Relaxed crystal structures

Na2GeP2 (Ibam), relaxed in r2SCAN+rVV10:
{"group": "Ibam", "cell": {"a": 6.515, "b": 11.214, "c": 6.225}, "sites": [["Na", "8j", 0.1422, 0.3594, 0], ["Ge", "4a", 0, 0, 0.25], ["P", "8j", 0.1951, 0.1072, 0]]}

La2GeCl2 (P-3m1), relaxed in r2SCAN:
{"group": "P-3m1", "cell": {"a": 4.423, "c": 9.002}, "sites": [["La", "2d", "1/3", "2/3", 0.1902], ["Ge", "1a", 0, 0, 0], ["Cl", "2d", "1/3", "2/3", 0.6424]]}
